Relaxed structures from a DFT study of B on Ga's site at the perfect basal screw dislocation in GaN (P63mc)

They can include metastable forms and reference structures, such as a clean host or a free molecule. Learned potentials proposed many of the starting structures, and made any amorphous part.

The defect in the dipole's cell (BGa287N288), relaxed in r2SCAN:
576
Lattice="16.6421 -15.5336 1.5917 16.5744 15.5336 -1.592 0 0 12.7345" pbc="T T T"
N 23.27 7.418 -0.703
Ga 10.369 8.072 -0.614
N 12.211 7.442 -0.469
Ga 21.435 8.081 -0.529
N 21.437 10.036 -0.5
Ga 12.218 10.661 -0.471
N 21.422 4.874 -0.424
Ga 12.218 5.495 -0.418
N 17.737 7.459 -0.415
Ga 15.896 8.092 -0.4
N 15.901 10.041 -0.395
Ga 17.739 10.682 -0.395
Ga 21.402 2.931 -0.272
N 15.903 4.862 -0.323
Ga 17.736 5.511 -0.338
N 17.737 12.632 -0.316
Ga 15.898 13.268 -0.284
N 12.202 2.258 -0.194
N 17.725 2.273 -0.165
Ga 15.891 2.913 -0.163
N 15.957 -0.316 0.107
N 21.472 -0.315 0.131
Ga 17.794 0.327 0.061
Ga 23.278 0.34 0.144
Ga 12.242 0.313 0.169
N 3.86 2.278 0.214
Ga 29.736 2.911 0.206
N 17.785 -2.893 0.299
Ga 15.942 -2.267 0.281
N 12.246 -2.924 0.381
Ga 21.493 -2.268 0.403
N 10.432 -0.329 0.37
N 26.017 2.231 0.392
Ga 10.414 -2.273 0.526
N 10.402 -5.512 0.646
Ga 7.607 2.904 0.566
N 7.61 4.853 0.617
Ga 26.047 5.478 0.63
Ga 23.319 -4.85 0.676
N 23.311 -2.908 0.675
Ga 6.7 -4.853 0.932
Ga 24.2 8.073 0.869
N 27.024 -5.517 0.967
N 6.69 -2.897 0.961
Ga 24.227 2.88 1.004
N 24.215 4.836 0.961
Ga 9.442 5.486 0.969
N 9.431 7.436 0.963
Ga 27.046 -2.289 1.107
N 20.499 7.462 1.079
Ga 13.135 8.083 1.131
N 13.142 10.029 1.128
Ga 20.505 10.678 1.109
N 28.878 -2.929 1.231
Ga 4.854 -2.271 1.175
N 9.392 2.244 1.239
N 13.145 4.855 1.196
Ga 20.496 5.515 1.168
N 14.976 7.451 1.192
Ga 18.659 8.098 1.17
N 18.663 10.047 1.188
Ga 14.977 10.676 1.201
N 27.101 -0.35 1.32
Ga 6.643 0.351 1.322
N 20.469 2.276 1.348
N 18.66 4.872 1.258
Ga 14.978 5.501 1.256
N 14.983 12.624 1.294
Ga 18.658 13.27 1.284
N 4.837 -0.319 1.395
N 14.967 2.267 1.441
Ga 13.133 2.908 1.388
Ga 18.644 2.922 1.406
N 32.542 -0.315 1.475
Ga 1.151 0.332 1.492
Ga 28.884 0.315 1.458
N 15 -13.259 1.734
N 18.702 -0.312 1.691
Ga 15.01 0.318 1.683
Ga 20.527 0.34 1.68
Ga 18.678 -12.607 1.758
N 13.184 -0.326 1.771
N 28.824 2.264 1.798
Ga 4.793 2.93 1.846
N 18.696 -10.656 1.915
Ga 15.01 -10.03 1.923
N 15.015 -2.909 1.89
Ga 13.175 -2.276 1.942
Ga 18.704 -2.263 1.888
N 13.173 -10.673 1.989
Ga 20.534 -10.015 2.003
N 15.007 -8.079 1.991
Ga 18.696 -7.433 2.007
N 18.702 -5.481 1.992
Ga 15.011 -4.859 1.985
N 20.54 -2.894 1.993
Ga 9.446 0.315 1.953
N 6.588 2.243 2.031
Ga 26.993 2.899 1.963
N 20.535 -8.066 2.097
Ga 13.164 -7.452 2.057
N 13.173 -5.502 2.068
Ga 20.544 -4.848 2.066
N 24.35 -0.328 2.085
N 9.462 -8.101 2.233
N 9.464 -2.913 2.16
N 26.994 4.848 2.184
Ga 6.662 5.493 2.2
Ga 24.238 -7.451 2.313
N 24.248 -5.5 2.29
Ga 9.471 -4.865 2.251
Ga 24.269 -2.253 2.27
N 7.633 -5.503 2.5
Ga 26.088 -4.867 2.541
Ga 7.642 -2.259 2.542
N 23.267 7.44 2.485
N 10.385 4.848 2.601
Ga 23.27 5.487 2.559
Ga 10.365 8.079 2.569
N 26.086 -2.924 2.651
N 23.194 2.251 2.716
N 12.207 7.446 2.715
Ga 21.431 8.093 2.655
N 21.436 10.044 2.684
Ga 12.211 10.666 2.712
N 3.922 -2.902 2.767
Ga 29.788 -2.274 2.85
N 7.69 -0.315 2.756
Ga 10.375 2.904 2.83
N 21.424 4.881 2.757
Ga 12.217 5.497 2.765
Ga 17.733 5.511 2.843
N 17.735 7.46 2.768
Ga 15.894 8.093 2.784
N 15.899 10.042 2.792
Ga 17.737 10.684 2.789
Ga 26.066 0.298 2.883
Ga 21.399 2.933 2.901
N 15.899 4.864 2.861
N 17.734 12.634 2.869
Ga 15.893 13.269 2.904
N 29.805 -0.326 3.036
Ga 3.9 0.342 3.038
N 12.203 2.258 2.989
N 17.718 2.276 3.016
Ga 15.886 2.915 3.019
N 2.076 -0.313 3.06
Ga 31.62 0.324 3.091
N 17.758 -13.255 3.329
Ga 15.925 -12.615 3.34
N 15.93 -0.318 3.296
N 21.443 -0.317 3.338
Ga 12.244 0.313 3.35
Ga 17.754 0.329 3.253
Ga 23.24 0.364 3.403
N 3.859 2.278 3.398
Ga 29.749 2.913 3.396
N 15.936 -10.665 3.503
Ga 17.772 -10.021 3.513
N 17.773 -2.899 3.488
Ga 15.933 -2.269 3.467
N 21.461 -10.652 3.597
Ga 12.251 -10.037 3.607
N 17.772 -8.07 3.593
Ga 15.93 -7.441 3.583
N 15.935 -5.49 3.58
Ga 17.775 -4.851 3.574
N 12.249 -2.921 3.563
Ga 21.472 -2.27 3.589
N 10.433 -0.328 3.552
N 26.007 2.244 3.553
N 12.239 -8.085 3.659
Ga 21.466 -7.436 3.705
N 21.471 -5.483 3.679
Ga 12.245 -4.869 3.666
Ga 10.415 -2.273 3.708
Ga 10.398 -7.455 3.807
N 10.405 -5.502 3.831
N 23.301 -2.892 3.846
Ga 7.608 2.905 3.751
N 7.61 4.855 3.802
Ga 26.053 5.491 3.81
N 23.302 -8.087 3.884
Ga 23.313 -4.845 3.855
N 27.015 -5.506 4.148
Ga 6.702 -4.852 4.115
N 6.692 -2.896 4.144
N 24.218 4.857 4.146
N 9.428 7.445 4.147
Ga 24.201 8.083 4.056
Ga 24.226 2.912 4.166
Ga 9.441 5.492 4.153
Ga 27.027 -2.273 4.282
Ga 20.492 5.522 4.346
N 20.497 7.467 4.262
Ga 13.13 8.088 4.315
N 13.134 10.036 4.312
Ga 20.504 10.681 4.293
N 28.858 -2.922 4.412
Ga 4.855 -2.271 4.358
N 9.392 2.245 4.423
N 13.142 4.858 4.381
N 18.656 4.877 4.441
Ga 14.975 5.505 4.44
N 14.972 7.454 4.375
Ga 18.657 8.1 4.353
N 18.664 10.049 4.37
Ga 14.97 10.679 4.385
N 27.048 -0.329 4.469
Ga 6.644 0.351 4.505
N 20.455 2.283 4.526
N 14.966 12.629 4.479
Ga 18.659 13.27 4.467
N 4.839 -0.319 4.578
Ga 28.853 0.316 4.633
N 14.963 2.269 4.625
Ga 13.13 2.91 4.572
Ga 18.631 2.929 4.585
N 32.533 -0.316 4.671
Ga 1.145 0.331 4.681
N 15.008 -13.26 4.922
Ga 18.677 -12.607 4.944
N 18.67 -0.313 4.876
Ga 14.999 0.32 4.872
Ga 20.481 0.348 4.858
N 13.177 -0.326 4.959
N 28.814 2.263 4.976
Ga 4.793 2.931 5.03
N 18.696 -10.655 5.101
Ga 15.015 -10.03 5.11
N 15.013 -2.909 5.078
Ga 13.173 -2.275 5.129
Ga 18.692 -2.263 5.073
Ga 9.447 0.315 5.136
Ga 26.987 2.903 5.133
N 13.18 -10.673 5.177
Ga 20.534 -10.013 5.188
N 15.009 -8.078 5.177
Ga 13.167 -7.45 5.244
Ga 18.695 -7.433 5.193
N 18.699 -5.482 5.178
Ga 15.011 -4.859 5.171
N 20.529 -2.895 5.183
N 24.319 -0.32 5.234
N 6.589 2.243 5.214
N 20.535 -8.062 5.285
N 13.173 -5.5 5.254
Ga 20.54 -4.848 5.253
N 9.465 -2.91 5.344
N 9.464 -8.092 5.415
Ga 9.473 -4.861 5.437
Ga 24.255 -2.258 5.448
N 26.991 4.847 5.365
Ga 6.661 5.497 5.383
Ga 24.234 -7.439 5.498
N 24.239 -5.483 5.476
N 7.634 -5.496 5.685
Ga 26.081 -4.856 5.724
Ga 7.642 -2.258 5.726
Ga 23.266 5.489 5.745
N 23.266 7.44 5.671
N 26.071 -2.909 5.828
N 10.384 4.849 5.783
Ga 10.361 8.091 5.754
Ga 21.429 8.092 5.841
N 7.69 -0.314 5.939
N 23.173 2.263 5.879
N 21.419 4.89 5.936
Ga 12.214 5.501 5.949
N 12.202 7.451 5.898
N 21.435 10.044 5.868
Ga 12.202 10.675 5.898
N 3.923 -2.901 5.95
Ga 29.766 -2.27 6.036
Ga 10.375 2.905 6.013
N 15.897 4.867 6.044
Ga 17.73 5.517 6.026
N 17.734 7.464 5.952
Ga 15.893 8.096 5.967
N 15.899 10.044 5.972
Ga 17.737 10.684 5.972
Ga 26.048 0.312 6.056
Ga 21.377 2.951 6.073
N 17.734 12.633 6.05
Ga 15.894 13.269 6.083
N 2.08 -0.313 6.242
N 29.754 -0.321 6.227
Ga 3.902 0.342 6.221
N 12.202 2.259 6.175
N 17.711 2.279 6.199
Ga 15.879 2.918 6.202
Ga 31.588 0.322 6.28
Ga 17.745 0.334 6.443
N 17.757 -13.255 6.516
Ga 15.924 -12.617 6.53
N 15.925 -0.318 6.486
N 21.406 -0.308 6.495
Ga 12.242 0.314 6.537
Ga 23.179 0.388 6.518
N 3.86 2.278 6.582
Ga 29.732 2.903 6.585
N 15.937 -10.666 6.691
Ga 17.773 -10.019 6.7
N 12.248 -2.922 6.749
N 17.775 -2.895 6.681
Ga 15.931 -2.268 6.655
N 10.432 -0.328 6.738
N 25.995 2.244 6.719
N 21.462 -10.651 6.781
Ga 12.252 -10.039 6.793
N 12.238 -8.087 6.844
N 17.773 -8.067 6.78
Ga 15.931 -7.44 6.769
N 15.937 -5.489 6.767
Ga 17.776 -4.848 6.761
Ga 21.462 -2.258 6.77
Ga 21.467 -7.423 6.892
N 21.472 -5.464 6.87
Ga 12.244 -4.869 6.852
Ga 10.414 -2.272 6.894
Ga 7.607 2.906 6.933
Ga 10.397 -7.456 6.995
N 10.404 -5.504 7.017
Ga 23.314 -4.821 7.048
N 23.3 -2.855 7.042
N 7.61 4.855 6.983
Ga 26.049 5.476 6.996
N 23.3 -8.081 7.067
Ga 24.199 8.079 7.243
N 27.004 -5.49 7.335
Ga 6.701 -4.85 7.3
N 6.692 -2.895 7.329
Ga 24.227 2.891 7.323
N 24.207 4.83 7.331
Ga 9.44 5.492 7.335
N 9.427 7.443 7.327
N 20.497 7.461 7.448
Ga 4.855 -2.27 7.542
Ga 26.992 -2.259 7.475
Ga 20.491 5.516 7.534
Ga 13.132 8.09 7.496
Ga 18.657 8.099 7.538
N 13.138 10.037 7.488
Ga 20.504 10.68 7.477
N 28.833 -2.91 7.6
N 9.391 2.245 7.607
N 13.143 4.859 7.563
N 18.653 4.883 7.624
Ga 14.975 5.506 7.624
N 14.973 7.455 7.558
N 18.664 10.047 7.553
Ga 14.974 10.679 7.566
Ga 18.659 13.27 7.649
N 26.934 -0.319 7.691
Ga 6.645 0.352 7.688
N 20.441 2.3 7.697
N 14.974 12.627 7.657
N 4.84 -0.319 7.762
N 32.536 -0.316 7.84
Ga 28.783 0.305 7.835
N 14.965 2.27 7.812
Ga 13.13 2.911 7.757
Ga 18.619 2.939 7.768
Ga 1.147 0.332 7.858
Ga 20.476 0.377 8.018
N 14.994 -13.262 8.107
Ga 18.679 -12.607 8.128
N 13.179 -0.326 8.145
N 18.684 -0.307 8.066
Ga 15.001 0.322 8.063
N 28.788 2.255 8.164
Ga 4.794 2.931 8.213
N 18.698 -10.655 8.285
Ga 15.01 -10.032 8.295
N 15.011 -2.908 8.264
Ga 13.171 -2.275 8.315
Ga 18.698 -2.258 8.265
Ga 9.446 0.316 8.321
Ga 26.958 2.879 8.331
N 13.174 -10.68 8.364
Ga 20.534 -10.012 8.371
N 15.006 -8.08 8.361
Ga 13.164 -7.452 8.43
Ga 18.699 -7.425 8.377
N 13.172 -5.502 8.439
N 18.709 -5.469 8.363
Ga 15.01 -4.859 8.356
Ga 20.549 -4.822 8.449
N 20.55 -2.851 8.39
N 6.589 2.243 8.397
N 20.536 -8.062 8.466
N 9.464 -2.912 8.528
N 9.459 -8.104 8.599
Ga 9.472 -4.863 8.623
N 24.074 -0.206 8.559
N 26.98 4.827 8.551
Ga 6.662 5.495 8.566
Ga 24.234 -7.437 8.68
N 24.238 -5.482 8.657
Ga 24.198 -2.184 8.683
N 7.633 -5.5 8.87
Ga 26.066 -4.831 8.911
Ga 7.641 -2.258 8.91
Ga 23.263 5.473 8.935
N 23.264 7.427 8.853
Ga 10.365 8.085 8.929
N 26.031 -2.871 9.023
N 10.385 4.849 8.965
Ga 21.43 8.089 9.024
N 3.922 -2.901 9.134
N 7.69 -0.315 9.124
N 23.085 2.037 9.064
N 21.423 4.858 9.119
Ga 12.216 5.499 9.132
N 12.206 7.448 9.08
N 17.735 7.462 9.137
N 21.436 10.041 9.051
Ga 12.211 10.67 9.077
Ga 29.777 -2.268 9.212
B 22.967 0.522 9.177
Ga 10.375 2.905 9.197
N 15.899 4.867 9.228
Ga 17.732 5.516 9.214
Ga 15.894 8.095 9.151
N 15.9 10.043 9.155
Ga 17.738 10.683 9.156
N 17.736 12.633 9.233
Ga 21.358 2.92 9.269
Ga 15.896 13.269 9.264
N 2.079 -0.313 9.422
N 29.783 -0.321 9.378
Ga 3.902 0.342 9.403
Ga 25.917 0.316 9.361
Ga 31.603 0.324 9.446
N 12.202 2.259 9.358
N 17.72 2.282 9.388
Ga 15.885 2.918 9.389
N 21.663 -0.16 9.595
Ga 17.765 0.339 9.637
N 17.755 -13.255 9.697
Ga 15.921 -12.616 9.71
N 15.94 -0.315 9.67
Ga 12.242 0.314 9.722
Ga 15.934 -2.266 9.839
N 3.859 2.278 9.764
Ga 29.729 2.908 9.761
N 15.937 -10.665 9.873
Ga 17.773 -10.018 9.881
N 15.938 -5.489 9.949
Ga 17.776 -4.844 9.945
N 12.246 -2.924 9.933
N 17.775 -2.892 9.863
N 10.432 -0.328 9.922
N 25.947 2.237 9.919
N 21.462 -10.652 9.963
Ga 12.239 -10.046 9.977
N 12.232 -8.093 10.027
N 17.774 -8.065 9.961
Ga 15.931 -7.44 9.952
N 21.478 -5.477 10.047
Ga 12.241 -4.873 10.036
Ga 21.538 -2.195 9.952
Ga 21.468 -7.43 10.072
Ga 10.414 -2.273 10.078
Ga 7.608 2.905 10.116
N 23.302 -8.085 10.248
Ga 10.39 -7.468 10.182
N 10.401 -5.513 10.202
Ga 23.316 -4.833 10.233
N 23.314 -2.883 10.25
N 7.611 4.854 10.167
Ga 26.016 5.442 10.177
Ga 24.198 8.074 10.425
N 27.015 -5.5 10.499
Ga 6.7 -4.851 10.484
N 6.691 -2.896 10.512
N 24.179 4.751 10.491
Ga 9.442 5.489 10.518
N 9.433 7.441 10.51
Ga 24.142 2.753 10.552
N 20.499 7.455 10.628
Ga 4.855 -2.271 10.726
Ga 27.029 -2.258 10.657
N 13.144 4.856 10.746
Ga 20.497 5.508 10.719
N 14.975 7.452 10.742
Ga 13.133 8.084 10.68
Ga 18.66 8.096 10.722
N 13.141 10.031 10.672
N 18.665 10.045 10.737
Ga 14.976 10.677 10.75
Ga 20.505 10.678 10.662
N 28.863 -2.92 10.775
N 27.073 -0.324 10.826
N 9.391 2.244 10.79
N 18.659 4.876 10.808
Ga 14.978 5.503 10.809
N 14.981 12.625 10.841
Ga 18.659 13.269 10.833
N 4.838 -0.319 10.945
Ga 6.644 0.351 10.872
N 20.462 2.297 10.904
Ga 13.132 2.91 10.94
N 32.538 -0.314 11.019
Ga 1.149 0.332 11.04
Ga 28.861 0.319 10.992
N 14.967 2.269 10.995
Ga 18.636 2.928 10.961
N 18.764 -0.298 11.216
Ga 15.006 0.321 11.244
Ga 20.606 0.377 11.199
N 14.993 -13.26 11.286
Ga 18.678 -12.607 11.31
N 13.182 -0.326 11.327
N 28.795 2.267 11.342
N 15.012 -2.909 11.446
Ga 18.72 -2.251 11.434
Ga 4.793 2.929 11.396
N 13.173 -10.677 11.543
N 18.697 -10.656 11.467
Ga 15.008 -10.031 11.476
N 15.006 -8.08 11.543
N 18.711 -5.473 11.543
Ga 15.01 -4.86 11.538
N 20.561 -2.86 11.527
Ga 13.172 -2.276 11.497
Ga 9.445 0.316 11.505
Ga 26.951 2.883 11.519
Ga 20.534 -10.015 11.553
N 20.536 -8.066 11.647
Ga 13.163 -7.455 11.611
Ga 18.7 -7.427 11.559
N 13.172 -5.504 11.621
Ga 20.552 -4.827 11.612
N 6.589 2.243 11.58
N 9.463 -2.913 11.711
N 24.511 -0.391 11.744
N 26.976 4.834 11.731
Ga 6.662 5.492 11.749
N 9.449 -8.125 11.783
N 24.252 -5.495 11.839
Ga 9.47 -4.864 11.804
Ga 24.238 -7.447 11.863
Ga 24.312 -2.258 11.862
N 7.632 -5.503 12.052
Ga 26.1 -4.876 12.094
Ga 7.641 -2.259 12.094
N 10.386 4.847 12.15
Ga 23.273 5.453 12.102
N 26.123 -2.95 12.209
N 3.923 -2.903 12.318
N 7.689 -0.315 12.307
N 23.194 2.235 12.269
Ga 29.784 -2.272 12.395
Ga 10.375 2.904 12.38
Ga 26.12 0.262 12.497
N 2.078 -0.313 12.606
N 29.798 -0.322 12.57
Ga 3.901 0.342 12.587
Ga 31.616 0.325 12.633
N 17.755 -13.255 12.879
Ga 15.922 -12.616 12.89
N 15.936 -10.665 13.054
N 21.462 -10.653 13.147
Ga 17.772 -10.02 13.063
N 17.773 -8.068 13.142
Ga 15.932 -7.44 13.133
N 15.94 -5.489 13.13
Ga 17.78 -4.846 13.123
Ga 12.236 -10.045 13.155
N 12.233 -8.092 13.209
N 21.473 -5.479 13.225
Ga 12.241 -4.873 13.217
Ga 21.466 -7.433 13.253
N 23.302 -8.088 13.432
Ga 10.39 -7.468 13.356
